Relaxed crystal structures

NaBeAs (P63/mmc), relaxed in r2SCAN:
{"group": "P6_3/mmc", "cell": {"a": 3.814, "c": 8.893}, "sites": [["Na", "2a", 0, 0, 0], ["Be", "2c", "1/3", "2/3", 0.25], ["As", "2d", "1/3", "2/3", 0.75]]}

LiBeAs (F-43m), relaxed in r2SCAN:
{"group": "F-43m", "cell": {"a": 5.559}, "sites": [["Li", "4a", 0, 0, 0], ["Be", "4b", 0.5, 0.5, 0.5], ["As", "4c", 0.25, 0.25, 0.25]]}

LiBeAs (P63mc), relaxed in r2SCAN:
{"group": "P6_3mc", "cell": {"a": 3.855, "c": 6.242}, "sites": [["Li", "2a", 0, 0, 0.97], ["Be", "2b", "1/3", "2/3", 0.6517], ["As", "2b", "1/3", "2/3", 0.2613]]}

LiBaAs (P63/mmc), relaxed in r2SCAN:
{"group": "P6_3/mmc", "cell": {"a": 4.628, "c": 8.85}, "sites": [["Ba", "2a", 0, 0, 0], ["Li", "2c", "1/3", "2/3", 0.25], ["As", "2d", "1/3", "2/3", 0.75]]}

LiBeAs (R3m), relaxed in r2SCAN:
{"group": "R3m", "cell": {"a": 3.868, "c": 28.696}, "sites": [["As", "3a", 0, 0, 0], ["As", "3a", 0, 0, 0.7764], ["As", "3a", 0, 0, 0.2173], ["Be", "3a", 0, 0, 0.692], ["Be", "3a", 0, 0, 0.1339], ["Be", "3a", 0, 0, 0.91], ["Li", "3a", 0, 0, 0.4005], ["Li", "3a", 0, 0, 0.51], ["Li", "3a", 0, 0, 0.2993]]}

LiBeAs (R3m), relaxed in r2SCAN:
{"group": "R3m", "cell": {"a": 3.849, "c": 28.223}, "sites": [["As", "3a", 0, 0, 0], ["As", "3a", 0, 0, 0.7785], ["As", "3a", 0, 0, 0.2223], ["Be", "3a", 0, 0, 0.6944], ["Be", "3a", 0, 0, 0.1357], ["Be", "3a", 0, 0, 0.9142], ["Li", "3a", 0, 0, 0.396], ["Li", "3a", 0, 0, 0.5079], ["Li", "3a", 0, 0, 0.6131]]}

LiBeAs (R3m), relaxed in r2SCAN:
{"group": "R3m", "cell": {"a": 3.861, "c": 47.477}, "sites": [["As", "3a", 0, 0, 0], ["As", "3a", 0, 0, 0.7331], ["As", "3a", 0, 0, 0.1321], ["As", "3a", 0, 0, 0.8644], ["As", "3a", 0, 0, 0.2628], ["Be", "3a", 0, 0, 0.6818], ["Be", "3a", 0, 0, 0.0811], ["Be", "3a", 0, 0, 0.8134], ["Be", "3a", 0, 0, 0.2121], ["Be", "3a", 0, 0, 0.9448], ["Li", "3a", 0, 0, 0.3734], ["Li", "3a", 0, 0, 0.4387], ["Li", "3a", 0, 0, 0.5043], ["Li", "3a", 0, 0, 0.571], ["Li", "3a", 0, 0, 0.3123]]}

LiBeAs (R-3m), relaxed in r2SCAN:
{"group": "R-3m", "cell": {"a": 3.89, "c": 20.357}, "sites": [["As", "6c", 0, 0, 0.7405], ["Be", "6c", 0, 0, 0.6262], ["Li", "6c", 0, 0, 0.8736]]}

LiBeAs (R3m), relaxed in r2SCAN:
{"group": "R3m", "cell": {"a": 3.856, "c": 58.262}, "sites": [["As", "3a", 0, 0, 0], ["As", "3a", 0, 0, 0.385], ["As", "3a", 0, 0, 0.1051], ["As", "3a", 0, 0, 0.4922], ["As", "3a", 0, 0, 0.2125], ["As", "3a", 0, 0, 0.6001], ["Be", "3a", 0, 0, 0.3443], ["Be", "3a", 0, 0, 0.04], ["Be", "3a", 0, 0, 0.4274], ["Be", "3a", 0, 0, 0.1473], ["Be", "3a", 0, 0, 0.5343], ["Be", "3a", 0, 0, 0.255], ["Li", "3a", 0, 0, 0.7392], ["Li", "3a", 0, 0, 0.7944], ["Li", "3a", 0, 0, 0.8482], ["Li", "3a", 0, 0, 0.9015], ["Li", "3a", 0, 0, 0.9532], ["Li", "3a", 0, 0, 0.6472]]}
